Relaxed structures from a DFT study of a free-standing (011) film of 12 cation layers cut from polar orthorhombic (Pca21) Hf0.5Zr0.5O2; polar axis c, Hf and Zr in alternate planes, with 1 × (F⁻ added on the positive face and O replaced by F on the negative face) per 37 Å² cell

They can include metastable forms, forms that only their symmetry keeps from distorting, and reference structures, such as a clean host or a free molecule. Many lattices were held, and may come from another functional. Learned potentials proposed many of the starting structures, and made any amorphous part.

A film (2 F, 12 Hf, 47 O and 12 Zr atoms), relaxed in r2SCAN+rVV10:
73
Lattice="5.2481 0 0 0.0182 7.1418 0 0 0 36.1" pbc="T T F"
F 5.212 6.752 7.001
O 3.998 1.73 8.701
Hf 0.09 0.167 8.817
O 1.309 1.812 8.78
O 3.506 4.424 9.188
O 0.836 5.29 9.195
Zr 5.233 3.398 9.252
Hf 2.733 1.667 10.326
O 3.934 6.957 10.341
Zr 2.438 5.364 10.532
O 1.285 0.16 10.678
O 4.418 2.711 11.016
O 1.614 3.363 10.968
O 3.856 5.133 12.207
Zr 5.032 7.063 12.255
O 3.186 0.967 12.512
O 1.238 5.444 12.492
Hf 0.145 3.615 12.552
O 0.611 1.575 13.112
O 3.963 3.365 14.037
Hf 2.775 5.241 14.058
Zr 2.422 1.721 14.207
O 1.373 3.656 14.303
O 4.523 6.401 14.307
O 1.895 6.88 14.872
O 3.806 1.549 15.822
Zr 5.032 3.424 15.909
Hf 0.129 7.12 16.005
O 1.176 1.833 16.106
O 3.248 4.615 16.084
O 0.609 5.129 16.639
O 3.976 6.916 17.591
Hf 2.729 1.624 17.659
Zr 2.41 5.318 17.779
O 1.332 0.052 17.881
O 4.471 2.821 17.908
O 1.851 3.309 18.403
O 3.799 5.108 19.388
Zr 5.032 6.981 19.451
Hf 0.11 3.537 19.591
O 3.223 1.019 19.659
O 1.173 5.389 19.682
O 0.596 1.543 20.201
O 3.96 3.33 21.172
Hf 2.729 5.178 21.225
Zr 2.391 1.732 21.357
O 1.334 3.604 21.455
O 4.464 6.383 21.472
O 1.854 6.865 21.974
O 3.778 1.536 22.972
Zr 5.011 3.388 23.06
Hf 0.106 7.095 23.14
O 3.21 4.556 23.227
O 1.151 1.799 23.252
O 0.585 5.112 23.753
O 3.945 6.87 24.712
Hf 2.709 1.628 24.801
Zr 2.359 5.242 24.909
O 1.307 0.013 25.036
O 4.438 2.818 25.093
O 1.795 3.279 25.564
O 3.741 5.096 26.533
Zr 5.008 6.926 26.534
O 3.241 0.994 26.763
O 1.124 5.342 26.835
Hf 5.251 3.484 26.915
O 0.576 1.483 27.314
Hf 2.617 5.109 28.287
Zr 2.315 1.656 28.384
O 3.79 3.262 28.366
F 4.54 6.196 28.529
O 1.332 3.551 28.635
O 2.169 6.929 29.099

A film (2 F, 12 Hf, 47 O and 12 Zr atoms), relaxed in r2SCAN+rVV10:
73
Lattice="5.2481 0 0 0.0182 7.1418 0 0 0 37.3" pbc="T T F"
F 5.192 6.748 6.989
O 3.977 1.728 8.687
Hf 0.069 0.166 8.805
O 1.288 1.812 8.768
Zr 5.21 3.396 9.239
O 3.483 4.42 9.178
O 0.813 5.289 9.187
Hf 2.712 1.667 10.313
O 3.913 6.956 10.327
Zr 2.417 5.364 10.521
O 1.264 0.161 10.666
O 4.4 2.707 11.003
O 1.595 3.362 10.958
O 3.838 5.131 12.192
Zr 5.012 7.063 12.242
O 3.166 0.963 12.499
Hf 0.126 3.615 12.538
O 1.219 5.444 12.478
O 0.591 1.573 13.102
O 3.942 3.363 14.021
Hf 2.757 5.238 14.044
Zr 2.402 1.721 14.192
O 1.353 3.655 14.288
O 4.506 6.396 14.293
O 1.878 6.878 14.859
O 3.79 1.545 15.804
Zr 5.013 3.421 15.893
Hf 0.112 7.118 15.987
O 1.16 1.831 16.09
O 3.229 4.609 16.068
O 0.591 5.125 16.624
Hf 2.713 1.62 17.641
O 3.958 6.911 17.572
Zr 2.393 5.314 17.763
O 1.315 0.05 17.864
O 4.455 2.815 17.889
O 1.835 3.303 18.386
O 3.781 5.102 19.368
Zr 5.018 6.974 19.428
O 3.212 1.015 19.641
Hf 0.094 3.533 19.571
O 1.158 5.382 19.66
O 0.578 1.538 20.185
O 3.941 3.33 21.153
Hf 2.713 5.167 21.214
Zr 2.378 1.736 21.333
O 1.315 3.602 21.43
O 4.463 6.348 21.448
O 1.85 6.87 21.927
O 3.782 1.522 22.943
Zr 4.991 3.402 23.037
Hf 0.119 7.075 23.088
O 1.138 1.801 23.233
O 3.184 4.547 23.233
O 0.612 5.095 23.75
O 3.93 6.798 24.623
Hf 2.701 1.621 24.756
Zr 2.363 5.197 24.98
O 1.328 7.123 24.97
O 4.396 2.882 25.054
O 1.786 3.26 25.574
Zr 5.009 6.902 26.383
O 3.235 0.946 26.635
O 3.739 5.205 26.767
Hf 5.225 3.465 26.895
O 1.034 5.332 26.881
O 0.537 1.397 27.245
O 3.729 3.097 28.213
Zr 2.303 1.582 28.289
Hf 2.583 4.896 28.544
O 1.218 3.424 28.61
O 2.398 6.899 28.964
F 3.297 4.726 30.311
